Relaxed crystal structures

Sr2Cu2ZnO2S2 (I4/mmm), relaxed in HSE06:
{"group": "I4/mmm", "cell": {"a": 4.004, "c": 17.817}, "sites": [["Sr", "4e", 0, 0, 0.4089], ["Cu", "4d", 0, 0.5, 0.25], ["Zn", "2a", 0, 0, 0], ["O", "4c", 0, 0.5, 0], ["S", "4e", 0, 0, 0.1726]]}

Sr2Cu2ZnO2S2 (I4/mmm), relaxed in PBEsol:
{"group": "I4/mmm", "cell": {"a": 3.967, "c": 17.463}, "sites": [["Sr", "4e", 0, 0, 0.4074], ["Cu", "4d", 0, 0.5, 0.25], ["Zn", "2a", 0, 0, 0], ["O", "4c", 0, 0.5, 0], ["S", "4e", 0, 0, 0.1738]]}

Cu2ZnBr4 (P-42m), relaxed in HSE06:
{"group": "P-42m", "cell": {"a": 5.747, "c": 5.571}, "sites": [["Cu", "2e", 0.5, 0, 0], ["Zn", "1b", 0.5, 0.5, 0.5], ["Br", "4n", 0.2505, 0.2505, 0.256]]}

KCuZnTe2 (I-4m2), relaxed in HSE06:
{"group": "I-4m2", "cell": {"a": 4.304, "c": 15.058}, "sites": [["K", "2a", 0, 0, 0], ["Cu", "2c", 0, 0.5, 0.25], ["Zn", "2d", 0, 0.5, 0.75], ["Te", "4e", 0, 0, 0.3582]]}

KAgZnTe2 (I-4m2), relaxed in HSE06:
{"group": "I-4m2", "cell": {"a": 4.439, "c": 15.195}, "sites": [["K", "2a", 0, 0, 0], ["Ag", "2c", 0, 0.5, 0.25], ["Zn", "2d", 0, 0.5, 0.75], ["Te", "4e", 0, 0, 0.3632]]}

Cu2ZnIn2Se5 (Cm), relaxed in HSE06:
{"group": "Cm", "cell": {"a": 21.357, "b": 4.122, "c": 5.795, "beta": 105.74}, "sites": [["Cu", "2a", 0, 0, 0], ["Cu", "2a", 0.2, 0, 0.2063], ["Zn", "2a", 0.4059, 0, 0.4174], ["In", "2a", 0.5972, 0, 0.6058], ["In", "2a", 0.8019, 0, 0.8219], ["Se", "2a", 0.1003, 0, 0.3337], ["Se", "2a", 0.3009, 0, 0.5399], ["Se", "2a", 0.4973, 0, 0.7741], ["Se", "2a", 0.6999, 0, 0.9802], ["Se", "2a", 0.9062, 0, 0.1755]]}
